Relaxed point defects in ZnAsSr2CaGaO4 (P21/m)

Each is one defect in a periodic cell, named by the atoms that it adds and removes. Nearby atoms may have rearranged, and its site needn't be the most stable one. Unless it was free, the lattice is the bulk crystal's, which may come from another functional.

One O vacancy (As10Ca10Ga10O39Sr20Zn10, charge +2), relaxed in r2SCAN:
99
Lattice="-3.8828 -7.7311 -0.0139 7.7657 -3.8655 0.0278 -0.0341 -3.8655 20.9814" pbc="T T T"
Zn 2.915 -10.628 0.009
Zn 2.909 -6.769 0.013
As -2.906 -6.757 1.591
As 0.957 -6.771 1.61
As 4.853 -6.761 1.617
As 0.971 -2.898 1.589
As 4.848 -2.909 1.613
Sr -1.014 -8.768 3.051
Sr 2.905 -8.698 3.142
Sr -0.942 -4.764 3.052
Sr 2.919 -4.875 3.202
Sr 6.777 -4.788 3.214
O 5.104 -8.839 4.84
O 0.711 -8.565 4.807
O -2.776 -8.505 4.821
O 0.825 -5.023 4.826
O 2.825 -2.957 4.825
O -0.906 -2.843 4.807
O 2.768 -10.493 4.891
O 3.032 -6.902 4.897
O 4.847 -4.831 4.917
Ga 0.873 -10.608 5.217
Ga 4.929 -6.783 5.23
Ga 0.958 -2.905 5.2
Ga 4.602 -10.592 5.268
Ga 1.192 -6.809 5.253
Sr -1.017 -8.722 6.928
Sr -0.948 -4.811 6.927
Sr 2.95 -4.812 6.926
Sr 2.911 -8.696 7.003
Sr 6.744 -4.852 6.95
O 0.864 -10.582 7.091
O 4.834 -10.605 7.113
O 0.898 -6.795 7.087
O 4.899 -6.815 7.103
O 0.939 -2.902 7.066
O 2.585 -12.558 9.322
O -1.259 -8.718 9.329
O -1.168 -4.849 9.333
O 2.661 -4.839 9.321
Ca 1.095 -10.616 9.408
Ca 5.044 -10.639 9.43
O 2.628 -8.68 9.352
Ca 5.012 -6.765 9.425
Ca 1.113 -6.731 9.413
Ca 1.12 -2.934 9.401
Ca 2.697 -12.547 11.635
O 1.174 -10.617 11.648
Ca -1.184 -8.726 11.634
Ca 2.702 -8.69 11.648
Ca -1.148 -4.827 11.637
Ca 2.724 -4.844 11.646
O 1.201 -2.925 11.642
O 5.091 -10.63 11.66
O 1.21 -6.754 11.65
O 5.093 -6.756 11.661
O 2.913 -12.561 13.881
O -0.973 -8.702 13.876
O 2.915 -8.697 13.889
O -0.968 -4.835 13.878
O 2.916 -4.835 13.889
Sr -2.935 -10.635 14.116
Sr 0.947 -10.629 14.136
Sr 4.834 -10.632 14.138
Sr 0.949 -6.766 14.132
Sr 4.833 -6.766 14.145
Ga 2.896 -12.561 15.759
Ga -0.991 -8.701 15.753
Ga 2.897 -8.698 15.764
Ga -0.989 -4.833 15.754
Ga 2.894 -4.835 15.766
O 0.954 -12.563 16.11
O 4.834 -12.565 16.125
O -0.992 -10.633 16.122
O 2.892 -10.631 16.134
O 0.953 -8.699 16.11
O 4.836 -8.699 16.129
O -0.991 -6.767 16.122
O 2.892 -6.766 16.138
O 6.774 -6.764 16.146
O 0.952 -4.834 16.113
Sr -2.938 -10.632 17.708
Sr 0.946 -10.631 17.722
Sr 4.83 -10.634 17.735
Sr 0.946 -6.767 17.723
Sr 4.831 -6.763 17.736
As -0.999 -12.565 19.413
As 2.881 -12.563 19.436
As -0.997 -8.696 19.413
As 2.885 -8.707 19.429
As 6.765 -8.694 19.445
Zn 0.932 -12.56 20.982
Zn 4.823 -12.565 20.99
Zn -1.003 -10.629 20.963
Zn 0.943 -8.704 20.977
Zn 4.818 -8.704 20.992
Zn -1.005 -6.759 20.97
Zn 2.884 -6.773 20.977
Zn 0.934 -4.825 20.976

One As vacancy (As9Ca10Ga10O40Sr20Zn10, charge +1), relaxed in r2SCAN:
99
Lattice="-3.8828 -7.7311 -0.0139 7.7657 -3.8655 0.0278 -0.0341 -3.8655 20.9814" pbc="T T T"
Zn -1.123 -6.761 0.048
Zn -0.965 -2.899 0
Zn 3.07 -10.635 0.068
Zn 4.852 -8.845 0.083
Zn 0.973 -0.822 0.07
As 4.822 -6.87 1.606
As 0.859 -6.741 1.585
As 4.96 -2.925 1.6
As 1.001 -2.801 1.593
Sr -0.949 -8.715 3.256
Sr 2.875 -8.682 3.27
Sr 6.768 -4.86 3.288
Sr -0.961 -4.806 3.26
Sr 2.905 -4.833 3.258
O 2.909 -10.637 4.834
O -2.919 -8.685 4.8
O 4.836 -8.711 4.827
O -1 -6.761 4.824
O 0.958 -8.698 4.867
O 2.888 -6.764 4.878
O 0.959 -4.825 4.86
O 4.84 -4.84 4.875
O -0.987 -2.901 4.87
O 2.905 -2.901 4.877
Ga 0.964 -10.636 5.221
Ga 0.944 -6.76 5.222
Ga 4.831 -6.776 5.234
Ga 0.961 -2.889 5.218
Ga 4.836 -10.631 5.263
Sr -0.974 -8.705 6.875
Sr 2.89 -8.694 6.89
Sr -0.979 -4.822 6.875
Sr 2.899 -4.833 6.875
Sr 6.774 -4.841 6.906
O 0.958 -10.634 7.095
O 4.814 -10.632 7.122
O 0.911 -6.761 7.096
O 4.815 -6.789 7.108
O 0.938 -2.877 7.093
O 2.636 -12.574 9.335
O -1.227 -8.704 9.321
O 2.642 -8.69 9.335
O -1.225 -4.836 9.322
O 2.644 -4.834 9.329
Ca 1.135 -10.627 9.375
Ca 5.038 -10.63 9.392
Ca 1.128 -6.759 9.374
Ca 5.014 -6.768 9.388
Ca 1.141 -2.902 9.373
Ca 2.704 -12.57 11.616
O 1.204 -10.627 11.645
Ca -1.163 -8.702 11.605
Ca 2.706 -8.692 11.618
O 1.203 -6.757 11.646
Ca -1.166 -4.835 11.606
Ca 2.713 -4.833 11.616
O 1.206 -2.898 11.644
O 5.094 -10.631 11.658
O 5.081 -6.769 11.658
O 2.915 -12.561 13.879
O -0.964 -8.697 13.869
O 2.917 -8.697 13.884
O -0.967 -4.833 13.868
O 2.92 -4.836 13.881
Sr -2.929 -10.631 14.093
Sr 0.954 -10.629 14.109
Sr 4.837 -10.631 14.12
Sr 0.952 -6.766 14.109
Sr 4.837 -6.766 14.122
Ga -0.986 -8.698 15.744
Ga -0.985 -4.832 15.742
Ga 2.897 -12.559 15.755
Ga 2.898 -8.697 15.76
Ga 2.898 -4.835 15.756
O 0.956 -12.563 16.113
O 4.838 -12.561 16.119
O -0.99 -10.632 16.112
O 2.893 -10.629 16.133
O 0.954 -8.699 16.114
O 4.84 -8.696 16.127
O -0.988 -6.765 16.12
O 2.895 -6.766 16.135
O 6.778 -6.763 16.139
O 0.956 -4.835 16.106
Sr -2.934 -10.631 17.698
Sr 0.941 -10.631 17.725
Sr 4.832 -10.631 17.738
Sr 0.949 -6.765 17.726
Sr 4.839 -6.764 17.739
As -1.016 -12.549 19.436
As -1.027 -8.703 19.434
As 2.887 -8.7 19.433
As 2.901 -12.58 19.452
As 6.795 -8.692 19.463
Zn 0.939 -12.561 20.981
Zn 2.864 -10.639 20.988
Zn 0.931 -8.679 20.975
Zn 4.83 -8.721 20.995
Zn 2.898 -6.758 20.984

One Sr vacancy (As10Ca10Ga10O40Sr19Zn10, charge -2), loosely relaxed in r2SCAN:
99
Lattice="-3.8828 -7.7311 -0.0139 7.7657 -3.8655 0.0278 -0.0341 -3.8655 20.9814" pbc="T T T"
Zn 2.915 -10.628 0.019
Zn 0.977 -8.692 0.024
Zn 4.851 -8.699 0.032
Zn -0.962 -6.752 0.03
Zn 2.916 -6.768 0.037
Zn 0.978 -4.829 0.01
Zn 4.853 -4.843 0.034
Zn -0.972 -2.898 0.026
Zn 2.92 -2.908 0.026
Zn 0.967 -0.97 0.022
As -2.917 -6.766 1.616
As 0.973 -6.757 1.635
As 4.849 -6.773 1.65
As 0.977 -2.904 1.63
As 4.854 -2.903 1.636
Sr -0.96 -8.702 3.236
Sr -0.976 -4.826 3.249
Sr 2.901 -8.698 3.269
Sr 2.913 -4.834 3.273
Sr 6.783 -4.843 3.27
O -2.912 -8.705 4.833
O 2.895 -10.639 4.888
O 0.965 -8.703 4.921
O 4.845 -8.695 4.904
O -0.974 -6.766 4.889
O 2.897 -6.769 4.92
O 0.964 -4.826 4.888
O 4.846 -4.845 4.907
O -0.984 -2.9 4.922
O 2.916 -2.899 4.912
Ga 4.836 -10.636 5.212
Ga 0.969 -2.896 5.233
Ga 0.968 -10.649 5.261
Ga 0.967 -6.76 5.254
Ga 4.832 -6.764 5.287
Sr -0.953 -8.706 6.832
Sr 2.891 -8.707 6.928
Sr -0.965 -4.817 6.862
Sr 6.789 -4.85 6.921
Sr 2.888 -4.826 6.96
O 0.96 -10.67 7.142
O 4.807 -10.661 7.079
O 0.936 -6.746 7.133
O 0.971 -2.864 7.112
O 4.804 -6.768 7.169
Ca 5.094 -10.64 9.282
O 2.546 -8.726 9.349
O -1.072 -8.581 9.311
O -1.267 -4.889 9.281
O 2.863 -12.748 9.367
Ca 0.997 -6.921 9.424
O 2.675 -4.658 9.378
Ca 1.098 -2.746 9.395
Ca 1.076 -10.607 9.46
Ca 5.148 -6.812 9.479
O 4.863 -10.702 11.473
O 1.469 -10.714 11.628
O -2.648 -10.397 11.621
Ca 3.123 -8.958 11.644
O 4.795 -7.272 11.618
O 0.702 -6.463 11.6
Ca 2.421 -4.768 11.62
Ca 3.146 -12.341 11.669
Ca -1.205 -8.483 11.687
Ca -1.265 -5.067 11.672
O 2.778 -12.768 13.828
O -0.781 -8.809 13.833
O 2.703 -8.554 13.817
O 2.885 -4.827 13.814
O -0.844 -4.639 13.833
Sr 1.003 -10.644 14.038
Sr 4.813 -6.81 14.035
Sr -2.937 -10.57 14.114
Sr 0.902 -6.755 14.098
Ga 2.91 -8.735 15.646
Ga 2.919 -12.541 15.662
Ga -1.008 -8.657 15.664
Ga 6.727 -8.706 15.687
Ga 2.893 -4.828 15.699
O 0.94 -12.554 16.083
O -0.996 -10.63 16.097
O 2.831 -10.642 16.11
O -2.922 -8.751 16.095
O 0.949 -8.689 16.148
O 4.811 -8.636 16.113
O 2.882 -6.755 16.101
O -0.935 -6.744 16.121
O 0.957 -4.824 16.098
O 6.774 -6.757 16.19
Sr 4.822 -10.63 17.561
Sr -2.941 -10.648 17.673
Sr 0.921 -10.62 17.669
Sr 0.972 -6.762 17.681
Sr 4.821 -6.734 17.677
As -0.997 -12.555 19.442
As 2.885 -12.551 19.437
As -1.007 -8.687 19.429
As 2.894 -8.709 19.436
As 6.758 -8.708 19.455

One Ca vacancy (As10Ca9Ga10O40Sr20Zn10, charge -2), loosely relaxed in r2SCAN:
99
Lattice="-3.8828 -7.7311 -0.0139 7.7657 -3.8655 0.0278 -0.0341 -3.8655 20.9814" pbc="T T T"
As -2.919 -6.761 1.566
As 0.967 -6.754 1.572
As 4.844 -6.766 1.582
As 0.973 -2.902 1.571
As 4.849 -2.904 1.581
Sr -0.96 -8.711 3.29
Sr 2.891 -8.686 3.308
Sr -0.967 -4.808 3.298
Sr 2.905 -4.834 3.317
Sr 6.773 -4.841 3.32
O -2.918 -8.706 4.788
O 4.837 -8.683 4.843
O -0.972 -6.756 4.811
O 2.891 -10.633 4.852
O 0.961 -8.698 4.905
O 2.879 -6.759 4.915
O 0.965 -4.808 4.9
O 4.834 -4.848 4.898
O -0.981 -2.894 4.929
O 2.918 -2.907 4.906
Ga -2.916 -6.773 5.201
Ga 0.962 -10.63 5.287
Ga 0.941 -6.764 5.28
Ga 4.843 -6.768 5.3
Ga 0.964 -2.878 5.286
Sr 2.961 -8.752 7.001
Sr -1.02 -8.644 7.035
Sr -1.048 -4.879 7.013
Sr 2.891 -4.847 6.957
O 1 -10.679 7.145
O 4.84 -10.631 7.069
O 0.868 -6.731 7.137
Sr 6.833 -4.771 7.054
O 1.005 -2.807 7.144
O 4.773 -6.813 7.16
Ca 1.047 -10.481 9.449
O -0.648 -8.901 9.385
O 2.565 -8.579 9.373
Ca 1.044 -6.887 9.417
O 6.41 -4.951 9.408
O 2.587 -4.887 9.363
O -0.888 -4.38 9.355
Ca 0.953 -3.049 9.394
Ca 5.017 -6.747 9.462
Ca 3.114 -12.283 11.51
Ca 3.17 -8.959 11.518
Ca -1.235 -8.535 11.496
Ca -1.24 -5.054 11.484
O -2.619 -10.464 11.628
O 0.717 -6.429 11.65
Ca 2.476 -4.819 11.577
O 1.475 -10.665 11.67
O 4.774 -7.251 11.656
O 4.882 -10.695 11.787
O 2.911 -12.628 13.834
O -0.937 -8.681 13.834
O -1.01 -4.808 13.845
O 2.904 -4.849 13.823
O 2.87 -8.687 13.855
Sr -2.95 -10.609 14.029
Sr 0.989 -10.621 13.991
Sr 0.918 -6.77 14.031
Sr 4.832 -6.8 13.984
Sr 4.839 -10.633 14.197
Ga 2.871 -12.586 15.705
Ga -0.973 -8.712 15.706
Ga 2.878 -8.684 15.719
Ga 6.774 -8.68 15.738
Ga 2.896 -4.838 15.696
O 0.944 -12.566 16.073
O 4.839 -12.569 16.079
O -0.998 -10.639 16.075
O 2.892 -10.645 16.082
O 0.949 -8.698 16.115
O 4.82 -8.704 16.108
O -0.998 -6.762 16.087
O 2.881 -6.759 16.109
O 0.95 -4.828 16.065
O 6.776 -6.765 16.158
Sr -2.93 -10.631 17.688
Sr 0.944 -10.641 17.687
Sr 4.822 -10.64 17.725
Sr 0.939 -6.752 17.699
Sr 4.817 -6.766 17.709
As -1.001 -12.56 19.38
As 2.877 -12.567 19.384
As -1.001 -8.697 19.371
As 2.878 -8.701 19.376
As 6.764 -8.699 19.402
Zn 2.88 -14.496 20.984
Zn 0.934 -12.558 20.977
Zn 4.817 -12.567 20.982
Zn -1.008 -10.625 20.974
Zn 2.872 -10.632 20.977
Zn 0.938 -8.692 20.961
Zn 4.811 -8.704 20.977
Zn -1.004 -6.763 20.973
Zn 2.882 -6.771 20.978
Zn 0.934 -4.831 20.978

One Zn vacancy (As10Ca10Ga10O40Sr20Zn9, charge -2), relaxed in r2SCAN:
99
Lattice="-3.8828 -7.7311 -0.0139 7.7657 -3.8655 0.0278 -0.0341 -3.8655 20.9814" pbc="T T T"
Zn 0.835 -4.983 0.006
Zn 4.852 -4.831 0.016
Zn 1.107 -0.814 0.009
Zn 2.914 -10.584 0.094
Zn 2.909 -6.8 0.097
As 0.965 -2.9 1.531
As -2.901 -6.756 1.632
As 0.944 -6.774 1.644
As 4.901 -6.778 1.58
As 4.797 -2.885 1.579
Sr -0.992 -8.693 3.172
Sr 2.9 -8.697 3.197
Sr -0.974 -4.837 3.173
Sr 2.9 -4.845 3.19
Sr 6.784 -4.818 3.204
O 2.884 -10.629 4.922
O -2.931 -8.699 4.869
O 0.951 -8.701 4.884
O 4.84 -8.693 4.9
O -0.991 -6.765 4.9
O 2.901 -6.765 4.92
O 0.956 -4.83 4.882
O 4.837 -4.831 4.887
O -0.986 -2.896 4.888
O 2.888 -2.902 4.901
Ga 0.943 -10.63 5.21
Ga 4.831 -10.629 5.21
Ga 0.953 -6.766 5.196
Ga 4.841 -6.761 5.224
Ga 0.95 -2.9 5.207
Sr -0.989 -8.692 6.813
Sr 2.895 -8.697 6.827
Sr -0.99 -4.837 6.815
Sr 2.891 -4.834 6.829
Sr 6.779 -4.829 6.844
O 0.921 -10.634 7.108
O 4.816 -10.631 7.116
O 0.935 -6.765 7.102
O 4.826 -6.758 7.122
O 0.932 -2.899 7.107
O 2.652 -12.556 9.348
O -1.234 -8.7 9.33
O 2.644 -8.702 9.346
O -1.241 -4.834 9.332
O 2.643 -4.84 9.345
Ca 1.143 -10.624 9.359
Ca 5.032 -10.63 9.371
Ca 1.141 -6.769 9.359
Ca 5.037 -6.755 9.372
Ca 1.154 -2.901 9.36
Ca 2.692 -12.562 11.638
O 1.193 -10.627 11.649
Ca -1.176 -8.697 11.621
Ca 2.69 -8.7 11.637
O 1.199 -6.764 11.65
Ca -1.189 -4.835 11.621
Ca 2.699 -4.834 11.636
O 1.209 -2.895 11.649
O 5.081 -10.63 11.661
O 5.076 -6.76 11.66
O 2.914 -12.561 13.888
O -0.972 -8.696 13.876
O 2.92 -8.707 13.887
O -0.976 -4.819 13.873
O 2.911 -4.834 13.891
Sr -2.926 -10.628 14.152
Sr 0.945 -10.63 14.168
Sr 4.839 -10.631 14.179
Sr 0.95 -6.764 14.168
Sr 4.832 -6.761 14.178
Ga 2.895 -12.56 15.787
Ga -0.986 -8.694 15.783
Ga 2.898 -8.703 15.786
Ga -0.988 -4.822 15.773
Ga 2.891 -4.836 15.797
O 0.954 -12.565 16.086
O 4.834 -12.558 16.101
O -0.992 -10.63 16.088
O 2.894 -10.633 16.119
O 0.957 -8.7 16.083
O 4.837 -8.696 16.111
O -0.991 -6.755 16.082
O 2.889 -6.773 16.098
O 6.771 -6.758 16.132
O 0.949 -4.828 16.085
Sr -2.93 -10.616 17.791
Sr 0.939 -10.64 17.805
Sr 4.843 -10.629 17.819
Sr 0.945 -6.764 17.8
Sr 4.815 -6.762 17.819
As -1.011 -12.539 19.332
As -0.991 -8.716 19.336
As 2.865 -8.746 19.432
As 6.782 -8.641 19.445
As 2.883 -12.558 19.466
Zn -0.962 -6.761 20.897
Zn 2.836 -6.757 20.908
Zn 4.971 -12.691 20.996
Zn 0.783 -12.433 20.976

One Zn vacancy (As10Ca10Ga10O40Sr20Zn9, charge -1, atomic moments summing to 0.6 μB), loosely relaxed in r2SCAN:
99
Lattice="-3.8828 -7.7311 -0.0139 7.7657 -3.8655 0.0278 -0.0341 -3.8655 20.9814" pbc="T T T"
Zn 1.105 -0.818 0.002
Zn 2.917 -10.586 0.113
Zn 2.905 -6.796 0.115
As 0.962 -2.901 1.524
As -2.913 -6.755 1.621
As 0.953 -6.772 1.632
As 4.897 -6.777 1.573
As 4.804 -2.887 1.575
Sr -0.993 -8.692 3.21
Sr 2.901 -8.697 3.23
Sr -0.974 -4.837 3.212
Sr 2.9 -4.845 3.23
Sr 6.784 -4.819 3.242
O 2.885 -10.63 4.915
O -2.931 -8.698 4.865
O 0.951 -8.701 4.876
O 4.841 -8.693 4.893
O -0.991 -6.765 4.896
O 2.9 -6.765 4.915
O 0.956 -4.832 4.879
O 4.838 -4.831 4.882
O -0.985 -2.896 4.882
O 2.888 -2.902 4.895
Ga 0.943 -10.629 5.219
Ga 4.831 -10.628 5.222
Ga 0.953 -6.768 5.209
Ga 4.842 -6.762 5.232
Ga 0.951 -2.901 5.218
Sr -0.988 -8.693 6.831
Sr 2.895 -8.698 6.845
Sr -0.989 -4.835 6.836
Sr 2.892 -4.834 6.848
Sr 6.779 -4.83 6.867
O 0.921 -10.635 7.108
O 4.816 -10.631 7.118
O 0.934 -6.765 7.105
O 4.824 -6.758 7.121
O 0.933 -2.899 7.108
O 2.65 -12.554 9.346
O -1.236 -8.702 9.323
O 2.646 -8.696 9.341
O -1.244 -4.837 9.327
O 2.647 -4.841 9.342
Ca 1.144 -10.619 9.364
Ca 5.027 -10.632 9.381
Ca 1.137 -6.768 9.369
Ca 5.04 -6.756 9.376
Ca 1.15 -2.904 9.367
Ca 2.696 -12.56 11.63
Ca -1.171 -8.694 11.608
Ca 2.69 -8.704 11.628
Ca -1.184 -4.832 11.61
Ca 2.697 -4.836 11.628
O 1.19 -10.63 11.651
O 5.083 -10.627 11.667
O 1.2 -6.768 11.656
O 5.074 -6.758 11.662
O 1.213 -2.892 11.651
O 2.915 -12.561 13.886
O -0.97 -8.697 13.872
O 2.922 -8.705 13.884
O -0.977 -4.82 13.869
O 2.912 -4.833 13.888
Sr -2.926 -10.629 14.128
Sr 0.946 -10.629 14.144
Sr 0.95 -6.763 14.149
Sr 4.838 -10.633 14.159
Sr 4.833 -6.759 14.157
Ga 2.896 -12.559 15.775
Ga -0.986 -8.695 15.767
Ga 2.899 -8.701 15.773
Ga -0.988 -4.822 15.759
Ga 2.892 -4.834 15.783
O 0.954 -12.563 16.09
O 4.835 -12.56 16.106
O -0.992 -10.63 16.094
O 2.896 -10.631 16.121
O 0.958 -8.699 16.087
O 4.837 -8.695 16.117
O -0.991 -6.756 16.088
O 2.891 -6.771 16.105
O 6.771 -6.758 16.134
O 0.949 -4.828 16.091
Sr -2.938 -10.62 17.752
Sr 0.947 -10.638 17.765
Sr 4.839 -10.63 17.78
Sr 0.946 -6.764 17.761
Sr 4.82 -6.76 17.782
As -1.011 -12.548 19.344
As -0.993 -8.715 19.343
As 2.864 -8.736 19.445
As 2.883 -12.555 19.479
As 6.781 -8.651 19.459
Zn -0.966 -6.764 20.919
Zn 2.838 -6.761 20.938
Zn 4.962 -12.685 20.985
Zn 0.789 -12.44 20.97
Zn 0.798 -8.845 20.979
Zn 4.816 -8.697 20.99

One Ga vacancy (As10Ca10Ga9O40Sr20Zn10, charge -3), loosely relaxed in r2SCAN:
99
Lattice="-3.8828 -7.7311 -0.0139 7.7657 -3.8655 0.0278 -0.0341 -3.8655 20.9814" pbc="T T T"
As -2.92 -6.766 1.471
As 0.964 -6.772 1.507
As 4.853 -6.765 1.519
As 0.959 -2.9 1.507
As 4.845 -2.895 1.517
Sr 2.893 -4.835 3.29
Sr 2.913 -8.772 3.404
Sr -1.005 -8.628 3.381
Sr -1.066 -4.852 3.383
Sr 6.848 -4.814 3.411
O -2.888 -8.868 4.814
O -0.828 -6.721 4.834
O 4.795 -4.914 4.839
O 0.977 -4.754 4.834
O 2.719 -10.68 4.859
O 4.784 -8.527 4.851
O 2.802 -6.73 4.866
O 2.966 -2.938 4.861
O 0.947 -8.701 4.994
O -0.998 -2.899 5.007
Ga 0.916 -10.65 5.276
Ga 0.968 -6.752 5.279
Ga 4.813 -6.734 5.295
Ga 0.955 -2.929 5.275
Sr -1.149 -8.521 6.74
Sr -1.191 -4.993 6.744
Sr 3.087 -12.402 6.76
Sr 3.044 -8.887 6.765
Sr 2.885 -4.831 6.9
O 0.939 -10.76 7.162
O 4.68 -6.781 7.182
O 0.895 -6.647 7.165
O 1.046 -2.875 7.161
O 4.802 -10.634 7.326
Ca 1.132 -10.619 9.342
Ca 1.158 -6.819 9.335
Ca 5.108 -6.735 9.342
O 2.722 -12.587 9.399
Ca 5.024 -10.642 9.447
O -1.172 -8.695 9.395
O 2.592 -8.743 9.389
O -1.246 -4.79 9.385
O 2.655 -4.83 9.406
Ca 1.151 -2.878 9.352
Ca 2.698 -12.558 11.623
Ca -1.152 -8.712 11.617
Ca 2.703 -8.699 11.611
Ca 2.707 -4.855 11.616
Ca -1.159 -4.817 11.605
O 1.193 -10.635 11.694
O 1.203 -6.783 11.688
O 5.075 -6.74 11.701
O 1.207 -2.908 11.695
O 5.122 -10.62 11.763
O 2.923 -12.57 13.901
O -0.947 -8.711 13.892
O 2.918 -8.697 13.895
O -0.949 -4.815 13.886
O 2.923 -4.838 13.9
Sr -2.921 -10.631 14.115
Sr 0.96 -10.634 14.135
Sr 0.956 -6.766 14.13
Sr 4.839 -6.767 14.144
Sr 4.848 -10.631 14.161
Ga 2.902 -12.565 15.783
Ga -0.979 -8.703 15.771
Ga 2.901 -8.697 15.778
Ga -0.976 -4.827 15.768
Ga 2.902 -4.835 15.782
O 0.96 -12.565 16.091
O 4.845 -12.564 16.107
O -0.984 -10.635 16.106
O 2.898 -10.631 16.116
O 0.961 -8.699 16.095
O 4.844 -8.698 16.101
O -0.984 -6.764 16.096
O 2.897 -6.767 16.116
O 6.781 -6.764 16.138
O 0.962 -4.833 16.094
Sr -2.93 -10.631 17.737
Sr 0.95 -6.766 17.748
Sr 0.953 -10.63 17.751
Sr 4.836 -10.629 17.763
Sr 4.833 -6.768 17.763
As -0.996 -12.564 19.303
As 2.88 -12.564 19.311
As -0.995 -8.694 19.301
As 2.886 -8.699 19.316
As 6.768 -8.698 19.326
Zn 2.874 -14.493 20.931
Zn 0.935 -12.564 20.925
Zn 4.818 -12.559 20.931
Zn -1 -10.629 20.921
Zn 2.875 -10.634 20.943
Zn 0.94 -8.697 20.933
Zn 4.82 -8.699 20.941
Zn -1.005 -6.76 20.926
Zn 2.877 -6.767 20.943
Zn 0.937 -4.836 20.921

One interstitial O atom (As10Ca10Ga10O41Sr20Zn10, charge -2), relaxed in r2SCAN:
101
Lattice="-3.8828 -7.7311 -0.0139 7.7657 -3.8655 0.0278 -0.0341 -3.8655 20.9814" pbc="T T T"
As -2.9 -6.766 1.533
As 0.982 -6.772 1.541
As 4.862 -6.78 1.561
As 0.983 -2.898 1.553
As 4.87 -2.888 1.563
Sr 2.937 -4.822 3.247
Sr -0.975 -8.692 3.273
Sr 2.91 -8.699 3.325
Sr -0.964 -4.847 3.272
Sr 6.796 -4.842 3.275
O -2.918 -8.701 4.843
O 2.917 -6.741 4.849
O 0.985 -4.832 4.785
O -0.981 -2.903 4.847
O 2.912 -10.657 4.86
O 0.953 -8.691 4.868
O 4.862 -8.707 4.856
O -0.975 -6.769 4.893
O 4.856 -4.839 4.853
O 2.921 -2.895 4.873
Ga 0.961 -2.917 5.224
Ga 0.992 -10.616 5.257
Ga 4.835 -10.607 5.28
Ga 0.989 -6.765 5.26
Ga 4.832 -6.799 5.26
Sr 2.903 -4.83 6.84
Sr -0.96 -8.679 6.898
Sr 6.776 -4.852 6.866
Sr -0.981 -4.827 7.031
O 0.945 -10.714 7.112
O 4.827 -10.674 7.14
O 4.872 -6.744 7.123
O 0.973 -6.64 7.105
O 0.949 -2.944 7.082
Sr 2.949 -8.704 7.456
O 3.021 -12.7 9.328
O -1.433 -8.921 9.27
O 1.545 -8.64 9.32
O 3.076 -4.96 9.299
Ca 4.758 -11.001 9.404
Ca 0.468 -10.53 9.358
Ca 4.904 -6.503 9.409
Ca 1.078 -6.443 9.434
O -0.461 -4.758 9.399
Ca 0.823 -2.849 9.433
O 4.35 -8.719 9.7
Ca 2.621 -8.7 11.264
Ca 6.099 -8.71 11.311
Ca -1.132 -8.791 11.542
Ca 2.727 -12.402 11.593
O 1.063 -10.73 11.607
Ca 2.912 -4.807 11.608
O 5.039 -10.937 11.671
O 1.485 -6.702 11.662
O 5.194 -6.492 11.674
O 1.478 -2.924 11.653
O -1.031 -4.848 13.743
O -0.902 -8.702 13.828
O 2.942 -8.743 13.778
O 2.942 -12.539 13.859
O 2.977 -4.811 13.873
Sr -2.926 -10.663 13.963
Sr 0.971 -10.616 14.049
Sr 1.002 -6.748 13.967
Sr 4.859 -6.743 14.032
Sr 4.855 -10.66 14.052
Ga -0.986 -4.842 15.625
Ga 2.921 -12.563 15.72
Ga -0.955 -8.701 15.69
Ga 2.924 -8.702 15.654
Ga 2.922 -4.829 15.722
O -2.901 -8.702 16.048
O 0.96 -4.833 16.013
O 0.983 -12.565 16.094
O -0.964 -10.63 16.096
O 2.918 -10.63 16.096
O 0.988 -8.701 16.06
O 4.851 -8.7 16.073
O -0.977 -6.765 16.063
O 2.916 -6.768 16.067
O 6.788 -6.776 16.072
Sr -2.925 -10.639 17.64
Sr 0.965 -6.764 17.647
Sr 0.978 -10.625 17.687
Sr 4.853 -10.625 17.69
Sr 4.851 -6.779 17.685
As -0.983 -12.567 19.338
As -0.979 -8.694 19.344
As 2.906 -12.571 19.353
As 2.903 -8.695 19.37
As 6.787 -8.7 19.382
Zn 0.957 -12.562 20.93
Zn -0.987 -10.631 20.934
Zn 0.952 -8.695 20.947
Zn -0.987 -6.765 20.948
Zn 0.96 -4.836 20.944
Zn 2.897 -14.497 20.958
Zn 4.836 -12.571 20.95
Zn 2.896 -10.636 20.953
Zn 4.839 -8.699 20.967
Zn 2.898 -6.765 20.962
